Relaxed structures: Pm-3m TiIr3(110) on I-42d CuGaSe2(110)

2 cells of TiIr3(110) on 1 of CuGaSe2(110), with [1-1-1] along [1-11]; the film is strained by +3.0% and +1.6% in the plane and −1.0% along its normal. The learned potential PET-MAD placed the film on the substrate, for up to three pairs of terminations. DFT then relaxed up to 6 Å on each side of the interface, with the rest of the substrate held and the rest of the film rigid, and the same atoms of each slab alone.

The interface (12 Cu, 12 Ga, 30 Ir, 24 Se and 10 Ti atoms), relaxed in r2SCAN+rVV10:
88
Lattice="6.7912 0 0 -2.1829 6.4309 0 0 0 50.4" pbc="T T F"
Se 3.39 2.473 7.329
Se -1.146 5.7 7.671
Ga 3.076 0.388 8.249
Cu 5.298 3.41 8.274
Cu 2.5 3.028 9.471
Ga 6.724 0.004 9.668
Se 0.098 2.423 9.683
Se 2.306 5.522 9.679
Se 3.437 2.401 11.614
Ga -1.067 3.226 11.639
Cu 1.205 6.423 11.624
Se -1.071 5.647 11.659
Cu 0 0 13.617
Se 0.021 2.399 13.633
Ga 2.304 3.215 13.617
Se 2.343 5.639 13.602
Ga 3.396 0 15.595
Se 3.435 2.424 15.611
Cu -1.091 3.215 15.595
Se -1.07 5.615 15.58
Ga 0 0 17.573
Se 0.039 2.424 17.558
Cu 2.304 3.215 17.573
Se 2.326 5.615 17.588
Se 3.417 2.399 19.536
Cu 3.396 0 19.551
Ga -1.091 3.215 19.551
Se -1.052 5.639 19.566
Cu 0 0 21.529
Se 0.021 2.399 21.544
Ga 2.304 3.215 21.529
Se 2.343 5.639 21.514
Ga 3.396 0 23.507
Se 3.435 2.424 23.522
Cu -1.091 3.215 23.507
Se -1.07 5.615 23.491
Se 0.06 2.421 25.415
Ga 0.029 0 25.516
Cu 2.307 3.204 25.488
Se 2.353 5.588 25.466
Cu 3.304 0.042 27.277
Ga 5.56 3.201 27.288
Se 3.342 2.403 27.507
Se -1.11 5.649 27.556
Se 0.156 2.649 29.261
Se 2.31 5.694 29.311
Cu 6.697 0.221 29.649
Ga 3.448 2.525 30.048
Ir 3.43 0.17 31.224
Ir 1.26 1.728 31.248
Ir 5.675 3.255 31.218
Ir 3.496 4.826 31.221
Ir -1.012 5.699 32.497
Ti 5.716 0.891 32.576
Ir 3.472 2.496 32.635
Ti 1.197 4.116 32.605
Ir 3.454 0.058 33.878
Ir 1.174 1.686 33.87
Ir -1.024 3.295 33.879
Ir 3.484 4.926 33.868
Ir 5.711 0.887 35.225
Ti 3.471 2.493 35.243
Ir 1.231 4.093 35.226
Ti -1.021 5.707 35.203
Ir 3.442 0.077 36.559
Ir 1.198 1.687 36.557
Ir -1.045 3.293 36.559
Ir 3.502 4.902 36.557
Ti 5.715 0.882 37.902
Ir 3.472 2.491 37.902
Ti 1.228 4.098 37.902
Ir -1.015 5.707 37.902
Ir 3.441 0.079 39.256
Ir 1.2 1.685 39.255
Ir -1.046 3.294 39.256
Ir 3.504 4.901 39.255
Ir 5.716 0.882 40.575
Ti 3.467 2.492 40.551
Ir 1.229 4.097 40.575
Ti -1.02 5.707 40.551
Ir 3.443 0.075 41.995
Ir 1.195 1.688 41.994
Ir -1.044 3.291 41.995
Ir 3.499 4.904 41.994
Ti 5.715 0.884 43.059
Ir 3.473 2.489 43.087
Ti 1.228 4.1 43.059
Ir -1.014 5.704 43.087

The strained slab of Pm-3m TiIr3(110) alone (30 Ir and 10 Ti atoms), relaxed in r2SCAN+rVV10:
40
Lattice="6.7912 0 0 -2.1829 6.4309 0 0 0 25.6" pbc="T T F"
Ir 3.494 0.038 6.928
Ir 1.143 1.722 6.929
Ir -0.994 3.253 6.928
Ir 3.447 4.938 6.929
Ti 5.711 0.882 8.148
Ir 3.469 2.488 8.12
Ti 1.224 4.098 8.148
Ir -1.018 5.704 8.12
Ir 3.444 0.073 9.483
Ir 1.19 1.688 9.483
Ir -1.043 3.288 9.483
Ir 3.494 4.904 9.483
Ir 5.713 0.881 10.831
Ti 3.469 2.489 10.835
Ir 1.226 4.096 10.831
Ti -1.018 5.704 10.835
Ir 3.44 0.076 12.162
Ir 1.195 1.685 12.16
Ir -1.047 3.291 12.162
Ir 3.499 4.901 12.16
Ti 5.713 0.88 13.505
Ir 3.47 2.489 13.505
Ti 1.226 4.096 13.505
Ir -1.018 5.705 13.505
Ir 3.438 0.076 14.859
Ir 1.197 1.683 14.858
Ir -1.049 3.292 14.859
Ir 3.501 4.899 14.858
Ir 5.714 0.88 16.178
Ti 3.465 2.49 16.153
Ir 1.227 4.095 16.178
Ti -1.022 5.705 16.153
Ir 3.441 0.073 17.598
Ir 1.193 1.686 17.597
Ir -1.046 3.289 17.598
Ir 3.497 4.902 17.597
Ti 5.712 0.882 18.662
Ir 3.471 2.487 18.69
Ti 1.225 4.098 18.662
Ir -1.016 5.702 18.69

The interface (12 Cu, 12 Ga, 30 Ir, 24 Se and 10 Ti atoms), relaxed in r2SCAN+rVV10:
88
Lattice="6.7912 0 0 -2.1829 6.4309 0 0 0 50.4" pbc="T T F"
Se 3.39 2.473 7.292
Se -1.146 5.7 7.634
Ga 3.076 0.388 8.212
Cu 5.298 3.41 8.238
Cu 2.5 3.028 9.434
Ga 6.724 0.004 9.631
Se 0.098 2.423 9.647
Se 2.306 5.522 9.642
Se 3.437 2.401 11.578
Ga -1.067 3.226 11.602
Se -1.071 5.647 11.622
Cu 1.205 6.423 11.587
Cu 0 0 13.581
Se 0.021 2.399 13.596
Ga 2.304 3.215 13.581
Se 2.343 5.639 13.565
Se -1.07 5.615 15.543
Ga 3.396 0 15.558
Se 3.435 2.424 15.574
Cu -1.091 3.215 15.558
Ga 0 0 17.536
Se 0.039 2.424 17.521
Cu 2.304 3.215 17.536
Se 2.326 5.615 17.552
Cu 3.396 0 19.514
Se 3.417 2.399 19.499
Ga -1.091 3.215 19.514
Se -1.052 5.639 19.53
Cu 0 0 21.492
Se 0.021 2.399 21.508
Ga 2.304 3.215 21.492
Se 2.343 5.639 21.477
Ga 3.396 0 23.47
Se 3.435 2.424 23.485
Cu -1.091 3.215 23.47
Se -1.07 5.615 23.455
Se 0.067 2.438 25.379
Se 2.36 5.579 25.417
Ga 0.027 0.013 25.477
Cu 2.332 3.186 25.498
Cu 3.276 0.016 27.216
Ga 5.611 3.276 27.268
Se 3.426 2.361 27.48
Se -1.133 5.688 27.532
Se 0.246 2.574 29.138
Se 2.317 5.535 29.184
Cu 6.412 0.375 29.778
Ga 3.169 2.698 29.943
Ir 1.411 1.47 31.215
Ir 3.749 4.75 31.191
Ti -0.879 3.194 31.319
Ti 1.379 6.372 31.322
Ir 5.93 0.711 32.45
Ir 3.713 2.312 32.478
Ir 1.467 3.909 32.471
Ir -0.818 5.524 32.454
Ir -0.823 3.124 33.847
Ti 1.414 1.519 33.86
Ti 3.709 4.726 33.865
Ir 1.474 6.331 33.853
Ir 5.934 0.709 35.154
Ir 3.678 2.325 35.166
Ir 1.447 3.924 35.158
Ir -0.817 5.541 35.16
Ir 1.407 1.519 36.509
Ti -0.837 3.125 36.51
Ir 3.711 4.734 36.509
Ti 1.467 6.34 36.51
Ir 5.925 0.713 37.854
Ir 3.68 2.322 37.852
Ir 1.438 3.928 37.854
Ir -0.807 5.538 37.852
Ti 1.405 1.521 39.21
Ir -0.836 3.126 39.187
Ti 3.709 4.736 39.21
Ir 1.469 6.341 39.187
Ir 5.917 0.719 40.534
Ir 3.685 2.316 40.533
Ir 1.43 3.934 40.534
Ir -0.802 5.531 40.533
Ir 1.407 1.52 41.907
Ti -0.834 3.133 41.894
Ir 3.711 4.736 41.907
Ti 1.47 6.349 41.894
Ir 5.889 0.743 43.104
Ir 3.723 2.294 43.103
Ir 1.402 3.959 43.104
Ir -0.764 5.509 43.103

The strained slab of Pm-3m TiIr3(110) alone (30 Ir and 10 Ti atoms), relaxed in r2SCAN+rVV10:
40
Lattice="6.7912 0 0 -2.1829 6.4309 0 0 0 25.6" pbc="T T F"
Ir 1.418 1.512 6.941
Ti -0.826 3.122 6.928
Ir 3.722 4.728 6.941
Ti 1.479 6.337 6.928
Ir 5.925 0.716 8.007
Ir 3.702 2.309 8.007
Ir 1.438 3.932 8.007
Ir -0.785 5.524 8.007
Ir -0.825 3.12 9.41
Ir 1.479 6.336 9.41
Ti 1.418 1.515 9.458
Ti 3.722 4.73 9.458
Ir 5.938 0.708 10.752
Ir 3.69 2.318 10.752
Ir 1.451 3.923 10.752
Ir -0.797 5.534 10.752
Ir 1.418 1.514 12.095
Ti -0.825 3.12 12.096
Ir 3.723 4.729 12.095
Ti 1.479 6.335 12.096
Ir 5.936 0.708 13.44
Ir 3.692 2.317 13.438
Ir 1.449 3.923 13.44
Ir -0.795 5.533 13.438
Ti 1.417 1.516 14.796
Ir -0.824 3.12 14.773
Ti 3.721 4.731 14.796
Ir 1.48 6.336 14.773
Ir 5.928 0.714 16.12
Ir 3.697 2.311 16.119
Ir 1.441 3.929 16.12
Ir -0.79 5.526 16.119
Ir 1.419 1.515 17.493
Ti -0.823 3.128 17.48
Ir 3.723 4.731 17.493
Ti 1.481 6.344 17.48
Ir 5.901 0.738 18.69
Ir 3.735 2.289 18.689
Ir 1.414 3.954 18.69
Ir -0.752 5.504 18.689
